Relaxed point defects in RuTeSe (P213)

Each is one defect in a periodic cell, named by the atoms that it adds and removes. Nearby atoms may have rearranged, and its site needn't be the most stable one. Unless it was free, the lattice is the bulk crystal's, which may come from another functional.

One Ru vacancy (Ru15Se16Te16, charge +2), loosely relaxed in r2SCAN+rVV10:
47
Lattice="6.1915 -6.1915 -6.1915 6.1915 6.1915 -6.1915 6.1915 -6.1915 6.1915" pbc="T T T"
Se 13.147 -0.836 -9.966
Se 10.036 -2.346 -8.542
Te 6.968 3.871 -6.961
Se 14.717 -5.421 -6.949
Te 13.134 -2.322 -6.944
Se 8.539 0.75 -6.943
Ru 12.427 -6.162 -6.15
Ru 9.312 -3.167 -6.248
Ru 15.504 -3.138 -6.241
Ru 6.228 0.048 -6.16
Ru 9.314 3.051 -6.243
Se 5.455 2.352 -5.452
Te 16.229 -6.96 -5.405
Se 11.634 -3.867 -5.434
Te 10.052 -0.787 -5.424
Te 8.508 -3.891 -3.881
Te 14.71 -3.873 -3.865
Se 6.95 -0.762 -3.863
Te 8.531 2.308 -3.868
Se 13.129 -6.952 -3.847
Ru 6.147 -3.065 -3.17
Ru 9.224 -6.249 -3.069
Ru 15.448 -6.241 -3.067
Ru 12.352 -3.037 -3.126
Ru 3.079 -0.051 -3.066
Ru 6.163 3.134 -3.136
Ru 9.278 -0.044 -3.035
Se 10.031 -8.534 -2.355
Se 10.036 -2.351 -2.355
Se 3.843 -2.343 -2.353
Te 5.428 -5.423 -2.328
Te 11.613 -5.416 -2.331
Te 5.442 0.759 -2.334
Te 13.133 -8.54 -0.757
Se 8.521 -5.426 -0.757
Te 6.956 -2.321 -0.782
Se 2.417 0.767 -0.818
Ru 6.217 -6.146 0.044
Ru 9.349 -3.119 -0.039
Te 10.048 -6.955 0.744
Se 5.438 -3.857 0.736
Se 11.55 -9.961 0.768
Te 3.859 -0.78 0.755
Se 6.956 -6.954 2.328
Te 8.532 -3.874 2.323
Ru 6.156 -3.067 3.058
Te 5.43 -5.403 3.836

One Ru vacancy (Ru15Se16Te16, charge +4), loosely relaxed in r2SCAN+rVV10:
47
Lattice="6.1915 -6.1915 -6.1915 6.1915 6.1915 -6.1915 6.1915 -6.1915 6.1915" pbc="T T T"
Se 13.137 -0.858 -9.962
Se 10.028 -2.352 -8.551
Te 11.614 0.754 -8.53
Se 14.699 -5.414 -6.958
Te 7.027 3.809 -6.975
Te 13.121 -2.317 -6.939
Se 8.546 0.734 -6.93
Ru 9.282 -3.201 -6.272
Ru 15.498 -3.169 -6.244
Ru 6.232 0.058 -6.155
Ru 12.43 -6.157 -6.148
Te 16.215 -6.938 -5.389
Se 11.639 -3.874 -5.427
Te 10.052 -0.8 -5.426
Se 5.452 2.364 -5.434
Te 8.511 -3.899 -3.88
Te 14.702 -3.882 -3.854
Se 6.959 -0.765 -3.859
Se 13.142 -0.763 -3.875
Te 8.541 2.308 -3.868
Se 13.122 -6.942 -3.848
Ru 6.146 -3.071 -3.181
Ru 9.211 -6.259 -3.069
Ru 15.437 -6.247 -3.058
Ru 12.35 -3.023 -3.106
Ru 6.167 3.123 -3.131
Ru 9.295 -0.04 -3.033
Se 10.023 -8.536 -2.357
Se 3.853 -2.354 -2.356
Se 10.034 -2.344 -2.35
Te 11.604 -5.418 -2.328
Te 5.451 0.746 -2.344
Se 2.491 0.773 -0.866
Te 13.128 -8.52 -0.778
Se 8.509 -5.419 -0.763
Te 6.958 -2.317 -0.778
Ru 6.217 -6.148 0.043
Ru 3.146 -3.131 -0.048
Ru 9.367 -3.114 -0.038
Te 10.048 -6.919 0.732
Se 5.45 -3.865 0.733
Se 11.491 -9.852 0.807
Te 3.874 -0.791 0.769
Te 8.527 -3.869 2.319
Ru 9.239 -6.252 3.134
Ru 6.148 -3.06 3.056
Te 5.441 -5.387 3.844

One Ru vacancy (Ru15Se16Te16, charge -2), loosely relaxed in r2SCAN+rVV10:
47
Lattice="6.1915 -6.1915 -6.1915 6.1915 6.1915 -6.1915 6.1915 -6.1915 6.1915" pbc="T T T"
Se 13.142 -0.807 -10.023
Ru 12.352 -3.066 -9.307
Se 10.038 -2.343 -8.545
Te 13.142 -2.316 -6.96
Te 6.966 3.931 -6.953
Se 14.743 -5.444 -6.925
Se 8.533 0.757 -6.947
Ru 12.411 -6.159 -6.16
Ru 9.341 -3.15 -6.245
Ru 6.227 0.037 -6.157
Ru 9.309 3.044 -6.243
Se 5.468 2.357 -5.459
Se 11.638 -3.864 -5.439
Te 10.047 -0.784 -5.426
Se 13.133 -6.953 -3.855
Te 8.515 -3.888 -3.883
Te 14.714 -3.88 -3.872
Te 8.521 2.304 -3.869
Se 6.945 -0.766 -3.85
Se 13.113 -0.748 -3.837
Ru 15.423 -6.247 -3.061
Ru 12.36 -3.078 -3.126
Ru 6.154 -3.045 -3.146
Ru 3.083 -0.051 -3.067
Ru 9.262 -0.045 -3.076
Ru 9.252 -6.242 -3.046
Se 10.042 -8.527 -2.352
Te 5.437 -5.437 -2.362
Te 11.618 -5.417 -2.328
Se 3.849 -2.345 -2.348
Se 10.042 -2.335 -2.346
Te 5.423 0.771 -2.336
Te 13.128 -8.539 -0.76
Se 8.532 -5.434 -0.754
Te 6.955 -2.322 -0.771
Se 2.368 0.771 -0.81
Ru 9.315 -9.305 -0.044
Ru 6.211 -6.153 0.032
Ru 9.302 -3.127 -0.046
Se 11.591 -10.034 0.749
Se 5.437 -3.863 0.748
Te 3.834 -0.769 0.742
Te 10.052 -6.966 0.758
Te 10.099 -0.781 0.78
Te 8.52 -3.884 2.314
Ru 6.155 -3.057 3.033
Te 5.431 -5.396 3.908

One Ru vacancy (Ru15Se16Te16, charge +3, atomic moments summing to 0.9 μB), loosely relaxed in r2SCAN+rVV10:
47
Lattice="6.1915 -6.1915 -6.1915 6.1915 6.1915 -6.1915 6.1915 -6.1915 6.1915" pbc="T T T"
Se 13.139 -0.855 -9.964
Se 10.034 -2.351 -8.543
Te 11.615 0.761 -8.525
Se 14.711 -5.418 -6.954
Te 6.994 3.849 -6.969
Te 13.125 -2.319 -6.941
Se 8.541 0.744 -6.935
Ru 9.305 -3.173 -6.253
Ru 15.497 -3.154 -6.245
Ru 6.229 0.052 -6.158
Ru 9.324 3.056 -6.243
Ru 12.432 -6.162 -6.149
Te 16.214 -6.949 -5.386
Se 11.637 -3.871 -5.431
Te 10.052 -0.789 -5.425
Se 5.459 2.356 -5.445
Te 8.51 -3.891 -3.88
Te 14.704 -3.877 -3.858
Se 6.956 -0.765 -3.861
Se 13.136 -0.764 -3.871
Te 8.537 2.308 -3.869
Se 13.123 -6.948 -3.847
Ru 6.146 -3.07 -3.176
Ru 9.215 -6.253 -3.072
Ru 15.44 -6.245 -3.06
Ru 12.35 -3.033 -3.12
Ru 6.165 3.125 -3.131
Ru 9.283 -0.043 -3.037
Se 10.027 -8.535 -2.358
Se 3.848 -2.352 -2.353
Se 10.037 -2.345 -2.354
Te 11.608 -5.417 -2.33
Te 5.448 0.747 -2.34
Te 13.135 -8.534 -0.767
Se 8.514 -5.422 -0.76
Te 6.96 -2.321 -0.78
Se 2.473 0.783 -0.846
Ru 6.215 -6.145 0.041
Ru 9.366 -3.117 -0.039
Te 10.048 -6.937 0.736
Se 5.444 -3.86 0.735
Se 11.515 -9.9 0.79
Te 3.866 -0.784 0.758
Te 8.53 -3.871 2.32
Ru 9.249 -6.253 3.128
Ru 6.154 -3.065 3.059
Te 5.436 -5.399 3.846

One Ru vacancy (Ru15Se16Te16, charge +1, atomic moments summing to 0.9 μB), loosely relaxed in r2SCAN+rVV10:
47
Lattice="6.1915 -6.1915 -6.1915 6.1915 6.1915 -6.1915 6.1915 -6.1915 6.1915" pbc="T T T"
Se 13.156 -0.835 -9.993
Se 10.037 -2.342 -8.544
Te 13.138 -2.319 -6.95
Te 6.964 3.881 -6.956
Se 14.722 -5.431 -6.941
Se 8.54 0.753 -6.946
Ru 12.425 -6.16 -6.152
Ru 9.324 -3.156 -6.25
Ru 15.506 -3.137 -6.236
Ru 6.227 0.049 -6.161
Ru 9.312 3.056 -6.243
Te 16.241 -6.97 -5.409
Se 11.639 -3.864 -5.433
Te 10.05 -0.783 -5.425
Se 5.453 2.362 -5.445
Te 8.514 -3.896 -3.887
Te 14.707 -3.869 -3.862
Se 6.949 -0.764 -3.858
Te 8.528 2.309 -3.867
Se 13.133 -6.947 -3.849
Ru 6.152 -3.071 -3.171
Ru 9.236 -6.25 -3.059
Ru 15.444 -6.237 -3.066
Ru 12.349 -3.034 -3.12
Ru 3.081 -0.055 -3.067
Ru 6.159 3.124 -3.127
Ru 9.27 -0.045 -3.049
Se 10.035 -8.533 -2.352
Se 3.848 -2.346 -2.353
Se 10.029 -2.345 -2.351
Te 5.437 -5.438 -2.342
Te 11.614 -5.41 -2.331
Te 5.434 0.756 -2.332
Te 13.137 -8.541 -0.763
Se 8.524 -5.435 -0.758
Te 6.953 -2.322 -0.781
Se 2.406 0.762 -0.81
Ru 6.216 -6.147 0.039
Ru 9.33 -3.129 -0.04
Se 5.435 -3.859 0.738
Se 11.556 -9.975 0.759
Te 10.047 -6.958 0.751
Te 3.857 -0.771 0.753
Se 6.942 -6.939 2.338
Te 8.531 -3.878 2.324
Ru 6.16 -3.06 3.049
Te 5.426 -5.396 3.863

One Ru vacancy (Ru15Se16Te16, charge +5, atomic moments summing to 0.9 μB), loosely relaxed in r2SCAN+rVV10:
47
Lattice="6.1915 -6.1915 -6.1915 6.1915 6.1915 -6.1915 6.1915 -6.1915 6.1915" pbc="T T T"
Se 13.175 -0.859 -9.884
Se 10.023 -2.35 -8.547
Te 11.607 0.766 -8.519
Te 7.027 3.784 -6.991
Se 14.7 -5.419 -6.946
Te 13.114 -2.32 -6.931
Se 8.549 0.73 -6.933
Ru 9.292 -3.197 -6.265
Ru 15.498 -3.172 -6.247
Ru 6.235 0.053 -6.161
Ru 12.431 -6.161 -6.147
Te 16.211 -6.947 -5.388
Se 11.642 -3.882 -5.427
Te 10.051 -0.801 -5.424
Se 13.121 -6.944 -3.852
Te 8.506 -3.889 -3.882
Te 14.705 -3.884 -3.854
Se 6.962 -0.756 -3.864
Se 13.147 -0.766 -3.873
Te 8.541 2.307 -3.867
Ru 6.139 -3.064 -3.183
Ru 6.154 3.138 -3.161
Ru 12.343 -9.253 -3.128
Ru 9.21 -6.254 -3.067
Ru 15.44 -6.25 -3.059
Ru 12.346 -3.026 -3.117
Ru 9.289 -0.051 -3.022
Se 10.025 -8.535 -2.353
Se 10.032 -2.36 -2.354
Se 3.849 -2.347 -2.353
Te 11.609 -5.423 -2.33
Te 5.459 0.751 -2.334
Se 2.498 0.782 -0.865
Te 13.137 -8.523 -0.768
Se 8.512 -5.413 -0.76
Te 6.959 -2.318 -0.779
Ru 3.14 -3.132 -0.046
Ru 9.365 -3.117 -0.041
Ru 6.219 -6.144 0.051
Te 10.048 -6.923 0.728
Se 5.45 -3.857 0.729
Se 11.636 -3.839 0.74
Se 11.488 -9.844 0.816
Te 3.871 -0.787 0.763
Te 8.53 -3.866 2.316
Ru 9.241 -6.248 3.132
Te 5.412 -5.373 3.777

One Ru vacancy (Ru15Se16Te16, charge -1, atomic moments summing to 0.9 μB), loosely relaxed in r2SCAN+rVV10:
47
Lattice="6.1915 -6.1915 -6.1915 6.1915 6.1915 -6.1915 6.1915 -6.1915 6.1915" pbc="T T T"
Se 13.156 -0.823 -10.017
Te 11.631 0.749 -8.552
Se 10.037 -2.341 -8.543
Te 13.141 -2.319 -6.957
Te 6.965 3.906 -6.951
Se 14.737 -5.444 -6.925
Se 8.536 0.753 -6.948
Ru 12.416 -6.158 -6.154
Ru 9.333 -3.145 -6.244
Ru 6.224 0.043 -6.16
Ru 9.312 3.048 -6.244
Se 11.637 -3.863 -5.436
Te 10.05 -0.781 -5.424
Se 5.456 2.362 -5.449
Se 13.136 -6.948 -3.853
Te 8.515 -3.892 -3.884
Te 14.709 -3.876 -3.866
Se 6.949 -0.767 -3.854
Te 8.523 2.305 -3.869
Se 13.12 -0.739 -3.841
Ru 6.153 -3.059 -3.16
Ru 9.249 -6.245 -3.051
Ru 15.43 -6.242 -3.061
Ru 12.353 -3.052 -3.12
Ru 3.086 -0.05 -3.07
Ru 9.264 -0.046 -3.069
Ru 6.157 3.12 -3.119
Se 3.848 -2.344 -2.353
Se 10.036 -8.528 -2.35
Te 11.615 -5.411 -2.33
Se 10.032 -2.336 -2.344
Te 5.429 0.762 -2.332
Te 13.131 -8.539 -0.766
Se 8.531 -5.436 -0.759
Te 6.953 -2.321 -0.778
Se 2.385 0.763 -0.805
Ru 9.316 -9.315 -0.042
Ru 6.216 -6.152 0.031
Ru 9.304 -3.132 -0.042
Se 11.578 -10.017 0.745
Se 5.437 -3.863 0.742
Te 3.844 -0.769 0.745
Te 10.049 -6.964 0.756
Te 10.087 -0.781 0.78
Te 8.521 -3.88 2.32
Ru 6.155 -3.055 3.037
Te 5.428 -5.393 3.897

One Te vacancy (Ru16Se16Te15, charge +2), relaxed in r2SCAN+rVV10:
47
Lattice="6.1915 -6.1915 -6.1915 6.1915 6.1915 -6.1915 6.1915 -6.1915 6.1915" pbc="T T T"
Ru 12.326 -3.059 -9.318
Se 10.033 -2.32 -8.536
Te 13.148 -2.317 -6.955
Te 6.963 3.881 -6.95
Se 8.549 -5.418 -6.897
Se 8.538 0.767 -6.944
Ru 9.36 -3.094 -6.352
Ru 9.326 3.049 -6.256
Ru 6.236 0.051 -6.154
Ru 12.427 -6.151 -6.139
Ru 6.243 -6.139 -6.138
Se 11.621 -3.871 -5.452
Te 10.069 -0.784 -5.462
Se 5.485 -3.846 -5.43
Te 14.701 -3.877 -3.88
Se 6.924 -0.774 -3.866
Te 8.505 2.301 -3.879
Se 13.142 -6.952 -3.85
Se 6.963 -6.916 -3.839
Se 13.126 -0.768 -3.846
Ru 15.436 -6.252 -3.057
Ru 12.238 -3.051 -3.128
Ru 6.041 -3.013 -3.099
Ru 9.245 -0.156 -3.073
Ru 3.075 -0.06 -3.061
Ru 9.293 -6.353 -3.012
Se 10.05 -8.541 -2.355
Te 11.608 -5.452 -2.313
Te 5.412 -5.405 -2.317
Se 3.85 -2.338 -2.335
Se 10.082 -2.301 -2.306
Te 5.426 0.778 -2.32
Te 13.159 -8.495 -0.792
Se 8.52 -5.45 -0.765
Te 6.925 -2.301 -0.778
Se 8.539 0.748 -0.758
Ru 9.323 -3.126 -0.154
Ru 9.322 -9.322 -0.065
Ru 6.23 -6.146 0.045
Se 11.631 -3.855 0.734
Te 10.062 -6.963 0.761
Se 5.443 -3.863 0.755
Te 3.876 -0.798 0.781
Te 10.064 -0.767 0.768
Te 8.513 -3.88 2.311
Ru 6.139 -3.058 3.045
Te 5.433 -5.421 3.871

One Te vacancy (Ru16Se16Te15, charge +1, atomic moments summing to 0.9 μB), loosely relaxed in r2SCAN+rVV10:
47
Lattice="6.1915 -6.1915 -6.1915 6.1915 6.1915 -6.1915 6.1915 -6.1915 6.1915" pbc="T T T"
Ru 12.327 -3.043 -9.322
Ru 9.251 -0.063 -9.249
Se 10.028 -2.323 -8.518
Te 13.151 -2.316 -6.954
Se 8.54 -5.414 -6.893
Se 8.535 0.762 -6.945
Ru 9.349 -3.089 -6.324
Ru 9.321 3.048 -6.258
Ru 6.228 -6.147 -6.15
Ru 6.227 0.05 -6.154
Ru 12.424 -6.149 -6.148
Se 11.618 -3.864 -5.451
Se 5.487 -3.853 -5.425
Te 10.063 -0.774 -5.444
Se 13.143 -6.95 -3.855
Te 14.709 -3.88 -3.879
Se 6.929 -0.777 -3.859
Te 8.503 2.306 -3.881
Se 6.971 -6.907 -3.849
Se 13.129 -0.768 -3.843
Ru 12.296 -3.058 -3.148
Ru 6.074 -3.025 -3.093
Ru 9.236 -0.095 -3.071
Ru 9.303 -6.33 -3.024
Ru 3.075 -0.068 -3.044
Se 10.051 -8.525 -2.357
Se 10.014 -2.369 -2.371
Te 5.414 -5.407 -2.315
Te 11.621 -5.436 -2.318
Se 3.872 -2.348 -2.335
Te 5.43 0.786 -2.327
Te 11.606 0.767 -2.329
Te 13.154 -8.492 -0.79
Se 8.526 -5.448 -0.771
Te 6.939 -2.305 -0.766
Te 13.144 -2.314 -0.779
Se 8.542 0.753 -0.761
Ru 9.329 -9.321 -0.065
Ru 9.314 -3.149 -0.095
Ru 6.227 -6.15 0.046
Se 11.628 -3.851 0.737
Te 10.058 -6.963 0.768
Se 5.441 -3.861 0.754
Te 3.877 -0.799 0.775
Te 10.057 -0.79 0.76
Te 8.513 -3.887 2.319
Ru 6.14 -3.054 3.046

One Te vacancy (Ru16Se16Te15, charge -1, atomic moments summing to 0.8 μB), loosely relaxed in r2SCAN+rVV10:
47
Lattice="6.1915 -6.1915 -6.1915 6.1915 6.1915 -6.1915 6.1915 -6.1915 6.1915" pbc="T T T"
Ru 12.342 -3.043 -9.326
Ru 9.266 -0.054 -9.251
Se 10.031 -2.333 -8.504
Te 6.967 -2.308 -6.954
Te 13.148 -2.317 -6.956
Se 8.537 -5.407 -6.915
Se 8.539 0.766 -6.947
Ru 9.347 -3.094 -6.278
Ru 12.422 -6.153 -6.154
Ru 6.228 -6.144 -6.151
Ru 6.224 0.05 -6.156
Ru 9.319 3.059 -6.248
Se 5.469 -3.858 -5.419
Se 11.608 -3.865 -5.431
Te 10.059 -0.775 -5.421
Se 6.974 -6.912 -3.85
Te 14.712 -3.88 -3.874
Se 6.952 -0.789 -3.859
Te 8.507 2.307 -3.882
Se 13.146 -6.95 -3.849
Se 13.131 -0.772 -3.841
Ru 12.348 -3.066 -3.151
Ru 12.342 -9.244 -3.128
Ru 6.116 -3.031 -3.092
Ru 9.238 -0.043 -3.069
Ru 9.298 -6.289 -3.033
Ru 3.071 -0.054 -3.045
Se 9.86 -2.513 -2.522
Se 10.047 -8.508 -2.355
Te 5.431 -5.401 -2.315
Te 11.62 -5.414 -2.322
Se 3.885 -2.346 -2.343
Te 5.435 0.781 -2.333
Te 11.595 0.763 -2.323
Se 8.529 -5.426 -0.782
Te 6.963 -2.313 -0.765
Te 13.134 -2.306 -0.791
Se 8.543 0.755 -0.767
Ru 9.326 -9.328 -0.054
Ru 6.224 -6.147 0.049
Ru 9.316 -3.155 -0.045
Se 11.625 -3.846 0.739
Te 10.052 -6.967 0.767
Se 5.439 -3.852 0.761
Te 3.868 -0.778 0.776
Te 10.061 -0.803 0.751
Te 8.519 -3.883 2.323

One Se vacancy (Ru16Se15Te16, charge +2), loosely relaxed in r2SCAN+rVV10:
47
Lattice="6.1915 -6.1915 -6.1915 6.1915 6.1915 -6.1915 6.1915 -6.1915 6.1915" pbc="T T T"
Se 13.121 -0.762 -10.043
Se 10.054 -2.342 -8.535
Te 13.148 -2.316 -6.97
Se 14.701 -5.418 -6.948
Se 8.529 0.745 -6.948
Ru 6.212 -6.163 -6.162
Ru 12.414 -6.155 -6.158
Ru 9.335 -3.14 -6.169
Ru 15.515 -3.145 -6.229
Ru 6.22 0.037 -6.155
Ru 9.316 3.039 -6.224
Se 11.673 -3.879 -5.46
Te 10.051 -0.756 -5.397
Se 5.444 2.303 -5.42
Se 13.129 -6.964 -3.854
Te 8.496 -3.902 -3.891
Te 14.723 -3.888 -3.88
Se 6.928 -0.715 -3.872
Te 8.52 2.329 -3.872
Ru 12.422 -3.06 -3.22
Ru 15.429 -6.234 -3.068
Ru 6.228 -3.047 -3.14
Ru 3.064 -0.043 -3.059
Ru 9.175 0.023 -3.063
Ru 6.166 3.135 -3.135
Ru 9.261 -6.167 -3.041
Se 10.057 -8.524 -2.343
Te 5.425 -5.416 -2.331
Te 11.645 -5.383 -2.33
Se 3.851 -2.343 -2.336
Te 11.589 0.741 -2.335
Te 5.418 0.772 -2.324
Te 13.149 -8.513 -0.768
Te 6.988 -2.323 -0.751
Te 13.109 -2.325 -0.794
Se 2.342 0.742 -0.758
Se 8.515 -5.459 -0.715
Ru 6.22 -6.153 0.036
Ru 9.322 -3.225 0.021
Se 11.632 -10.058 0.731
Se 5.438 -3.862 0.734
Te 10.049 -0.811 0.723
Te 10.057 -6.989 0.763
Te 3.861 -0.781 0.765
Se 6.962 -6.956 2.313
Te 8.517 -3.893 2.331
Ru 6.175 -3.058 3.041

One Se vacancy (Ru16Se15Te16, charge +1, atomic moments summing to 0.8 μB), loosely relaxed in r2SCAN+rVV10:
47
Lattice="6.1915 -6.1915 -6.1915 6.1915 6.1915 -6.1915 6.1915 -6.1915 6.1915" pbc="T T T"
Se 10.047 -2.346 -8.544
Se 14.703 -5.425 -6.951
Te 6.962 -2.328 -6.957
Te 13.151 -2.316 -6.974
Se 8.528 0.75 -6.952
Se 8.533 -5.429 -6.934
Ru 6.215 -6.161 -6.162
Ru 12.411 -6.157 -6.159
Ru 9.342 -3.123 -6.208
Ru 15.516 -3.147 -6.229
Ru 6.219 0.035 -6.159
Ru 9.311 3.043 -6.23
Se 11.664 -3.876 -5.471
Se 5.454 -3.867 -5.44
Te 10.049 -0.764 -5.411
Se 5.44 2.303 -5.427
Se 13.134 -6.967 -3.856
Se 6.954 -6.939 -3.856
Te 14.715 -3.889 -3.878
Se 13.146 -0.768 -3.877
Se 6.917 -0.727 -3.871
Te 8.518 2.319 -3.874
Te 8.614 -3.791 -3.775
Ru 12.402 -3.069 -3.222
Ru 15.436 -6.24 -3.074
Ru 6.192 -3.036 -3.125
Ru 3.059 -0.046 -3.057
Ru 9.173 0.003 -3.069
Ru 6.164 3.136 -3.141
Ru 9.274 -6.212 -3.035
Se 10.052 -8.535 -2.339
Te 5.432 -5.412 -2.338
Te 11.635 -5.399 -2.336
Se 3.843 -2.346 -2.342
Te 11.585 0.737 -2.334
Te 5.415 0.776 -2.327
Te 6.973 -2.324 -0.759
Te 13.107 -2.324 -0.797
Se 8.518 -5.468 -0.724
Ru 6.219 -6.155 0.034
Ru 9.311 -3.227 0.002
Se 5.434 -3.864 0.737
Te 10.051 -0.815 0.721
Te 10.055 -6.99 0.766
Te 3.854 -0.777 0.773
Te 8.512 -3.892 2.323
Ru 6.166 -3.06 3.044

One interstitial Ru atom (Ru17Se16Te16, charge +2), loosely relaxed in r2SCAN+rVV10:
49
Lattice="6.1915 -6.1915 -6.1915 6.1915 6.1915 -6.1915 6.1915 -6.1915 6.1915" pbc="T T T"
Se 13.129 -0.793 -10.022
Ru 9.243 -0.041 -9.24
Se 10.106 -2.301 -8.571
Te 13.151 -2.292 -6.981
Se 8.557 0.797 -6.938
Te 6.953 3.789 -6.937
Ru 12.396 -6.139 -6.178
Ru 15.479 -3.156 -6.237
Ru 9.529 -2.96 -6.242
Ru 6.228 0.083 -6.158
Ru 18.511 -6.249 -6.131
Ru 7.29 -4.059 -5.722
Se 11.671 -3.824 -5.418
Te 10.11 -0.69 -5.392
Se 5.422 2.332 -5.406
Se 13.128 -6.925 -3.89
Se 6.951 -0.763 -3.874
Se 13.138 -0.76 -3.851
Te 8.532 2.317 -3.86
Te 14.66 -3.879 -3.841
Te 8.7 -3.831 -3.732
Ru 6.178 -3.104 -3.222
Ru 12.366 -3.041 -3.113
Ru 6.168 3.134 -3.145
Ru 9.278 -6.243 -3.04
Ru 9.26 -0.03 -3.049
Se 3.854 -2.361 -2.354
Se 10.054 -8.538 -2.347
Te 5.44 -5.434 -2.314
Te 11.623 -5.401 -2.32
Te 5.425 0.765 -2.349
Se 10.128 -2.245 -2.235
Te 13.336 -8.272 -0.969
Te 6.967 -2.311 -0.797
Se 2.25 0.466 -0.849
Se 8.502 0.756 -0.765
Se 8.555 -5.448 -0.739
Ru 6.25 -6.13 0.041
Ru 3.153 -3.142 -0.033
Ru 9.325 -3.143 -0.015
Te 10.079 -6.986 0.742
Se 5.458 -3.85 0.732
Te 3.887 -0.806 0.804
Te 9.965 -0.821 0.803
Se 11.269 -10.235 0.909
Te 8.522 -3.894 2.333
Ru 6.181 -3.035 3.009
Ru 9.262 -6.273 3.109
Te 5.415 -5.394 3.847

One interstitial Ru atom (Ru17Se16Te16, charge +4), loosely relaxed in r2SCAN+rVV10:
49
Lattice="6.1915 -6.1915 -6.1915 6.1915 6.1915 -6.1915 6.1915 -6.1915 6.1915" pbc="T T T"
Se 13.132 -0.799 -10.016
Se 10.104 -2.317 -8.617
Te 11.614 0.743 -8.506
Te 13.15 -2.297 -6.984
Se 8.555 0.799 -6.947
Te 6.953 3.822 -6.944
Ru 9.497 -3.018 -6.326
Ru 12.401 -6.14 -6.171
Ru 15.483 -3.158 -6.238
Ru 6.237 0.09 -6.159
Ru 6.184 -6.153 -6.131
Ru 7.393 -3.98 -5.642
Se 11.668 -3.85 -5.426
Te 10.089 -0.71 -5.423
Se 5.425 2.348 -5.423
Se 13.12 -6.92 -3.894
Se 6.952 -0.764 -3.865
Se 13.138 -0.758 -3.856
Te 8.53 2.307 -3.869
Te 14.66 -3.879 -3.846
Te 8.605 -3.899 -3.511
Ru 6.163 -3.113 -3.203
Ru 6.163 3.126 -3.153
Ru 15.424 -6.247 -3.05
Ru 12.347 -3.034 -3.125
Ru 9.259 -0.057 -3.058
Ru 9.274 -6.275 -3.008
Se 10.045 -8.559 -2.353
Se 3.839 -2.36 -2.35
Te 5.435 0.751 -2.352
Te 11.624 -5.402 -2.319
Se 10.126 -2.241 -2.275
Te 13.292 -8.243 -1.005
Te 6.957 -2.309 -0.773
Se 2.324 0.534 -0.834
Se 8.508 0.749 -0.775
Se 8.549 -5.469 -0.704
Ru 6.247 -6.141 0.043
Ru 3.147 -3.14 -0.04
Ru 9.336 -3.144 -0.034
Se 5.444 -3.856 0.733
Te 10.086 -6.986 0.757
Te 3.886 -0.815 0.814
Te 9.983 -0.807 0.78
Se 11.302 -10.191 0.868
Te 8.522 -3.896 2.318
Ru 6.171 -3.03 3.006
Ru 9.266 -6.27 3.112
Te 5.424 -5.394 3.83

One interstitial Ru atom (Ru17Se16Te16, charge -2), relaxed in r2SCAN+rVV10:
49
Lattice="6.1915 -6.1915 -6.1915 6.1915 6.1915 -6.1915 6.1915 -6.1915 6.1915" pbc="T T T"
Se 13.143 -0.795 -10.037
Ru 12.354 -3.049 -9.323
Ru 9.25 -0.051 -9.232
Se 10.11 -2.311 -8.525
Se 14.679 -5.407 -6.958
Te 13.179 -2.272 -6.989
Se 8.55 0.817 -6.946
Te 6.965 3.79 -6.949
Ru 12.405 -6.12 -6.161
Ru 15.481 -3.137 -6.237
Ru 9.568 -2.945 -6.189
Ru 6.224 0.116 -6.152
Ru 9.342 3.037 -6.225
Ru 6.138 6.071 -6.131
Ru 7.305 -4.037 -5.966
Se 11.68 -3.825 -5.4
Te 10.132 -0.682 -5.354
Se 5.406 2.323 -5.384
Se 13.146 -6.949 -3.913
Te 14.662 -3.907 -3.871
Se 6.957 -0.775 -3.872
Se 13.148 -0.784 -3.868
Te 8.517 2.304 -3.871
Te 8.596 -3.881 -3.847
Ru 6.165 -3.059 -3.107
Ru 12.364 -3.057 -3.112
Ru 9.277 -6.248 -3.038
Ru 9.248 -0.031 -3.048
Se 10.074 -8.531 -2.32
Te 5.419 -5.401 -2.288
Te 11.605 -5.383 -2.313
Se 3.868 -2.35 -2.333
Te 5.399 0.787 -2.322
Te 11.578 0.8 -2.293
Se 10.095 -2.288 -2.248
Te 13.343 -8.179 -1.031
Se 2.226 0.454 -0.855
Se 8.555 -5.44 -0.76
Te 6.984 -2.281 -0.797
Ru 6.262 -6.126 0.04
Ru 9.318 -3.149 -0.007
Te 10.103 -7.007 0.761
Se 5.441 -3.863 0.753
Te 3.92 -0.832 0.819
Te 9.988 -0.839 0.819
Se 11.328 -10.239 0.937
Te 8.5 -3.917 2.318
Ru 6.17 -3.045 3.004
Ru 9.249 -6.278 3.111

One interstitial Ru atom (Ru17Se16Te16, charge -4), loosely relaxed in r2SCAN+rVV10:
49
Lattice="6.1915 -6.1915 -6.1915 6.1915 6.1915 -6.1915 6.1915 -6.1915 6.1915" pbc="T T T"
Ru 12.348 -2.983 -9.35
Se 10.057 -2.251 -8.586
Te 13.222 -2.275 -7.007
Se 8.533 0.84 -7.023
Te 6.982 3.875 -6.972
Ru 9.612 -3.483 -6.493
Ru 15.522 -3.144 -6.257
Ru 6.2 -6.178 -6.168
Ru 6.207 0.084 -6.16
Ru 9.33 3.048 -6.248
Ru 12.433 -6.152 -6.094
Te 10.175 -0.768 -5.451
Se 11.719 -3.87 -5.356
Se 5.424 2.333 -5.405
Ru 8.048 -1.775 -4.971
Se 6.98 -6.962 -3.898
Se 13.185 -6.982 -3.881
Te 8.559 -3.956 -3.948
Te 14.714 -3.876 -3.906
Se 13.169 -0.797 -3.898
Te 8.484 2.277 -3.899
Se 6.717 -0.545 -3.613
Ru 6.137 -3.054 -3.163
Ru 9.29 -6.262 -3.062
Ru 15.453 -6.213 -3.099
Ru 12.379 -3.049 -3.126
Ru 9.253 -0.035 -3.028
Se 10.062 -8.539 -2.359
Te 5.432 -5.379 -2.342
Te 11.626 -5.407 -2.311
Se 3.862 -2.302 -2.34
Se 10.092 -2.344 -2.288
Te 11.596 0.776 -2.349
Te 5.095 1.11 -1.995
Te 13.142 -8.526 -0.872
Se 8.552 -5.423 -0.798
Te 6.979 -2.283 -0.827
Se 2.239 0.676 -0.794
Se 8.507 0.765 -0.771
Ru 9.324 -3.154 -0.051
Ru 6.274 -6.137 -0.005
Se 11.564 -10.106 0.728
Se 5.445 -3.865 0.722
Te 10.091 -6.985 0.791
Te 3.895 -0.845 0.796
Te 10.058 -0.813 0.766
Te 8.493 -3.903 2.258
Ru 6.161 -3.078 2.999
Ru 9.199 -6.247 3.121
